Relaxed structures from a DFT study of a free-standing (100) film of 5 cation layers cut from tetragonal (P42/nmc) ZrO2; indexed on a 3.6 × 3.6 × 5.2 Å cell, bare

They can include metastable forms, forms that only their symmetry keeps from distorting, and reference structures, such as a clean host or a free molecule. Many lattices were held, and may come from another functional. Learned potentials proposed many of the starting structures, and made any amorphous part.

A film (20 O and 10 Zr atoms), relaxed in r2SCAN+rVV10:
30
Lattice="5.2038 0 0 0 7.1895 0 0 0 21.4" pbc="T T F"
O 1.207 5.388 7.009
O 1.216 1.792 7.074
O 3.692 1.796 7.136
O 3.672 5.388 7.051
Zr 2.348 0.007 7.33
Zr 2.351 3.577 7.33
Zr 4.968 5.388 8.616
Zr 5.017 1.793 8.767
O 0.99 3.641 8.883
O 3.618 3.61 8.897
O 0.99 7.134 8.884
O 3.618 7.169 8.895
O 1.656 1.793 10.535
O 4.238 1.795 10.718
Zr 2.57 3.59 10.7
O 4.238 5.391 10.682
Zr 2.571 7.184 10.7
O 1.656 5.387 10.865
O 0.989 0.046 12.516
O 3.617 0.016 12.504
O 0.99 3.539 12.516
O 3.618 3.574 12.504
Zr 5.017 5.388 12.632
Zr 4.968 1.793 12.783
Zr 2.349 3.603 14.07
Zr 2.35 7.172 14.07
O 3.672 1.794 14.348
O 1.216 5.387 14.326
O 3.692 5.39 14.263
O 1.207 1.793 14.391
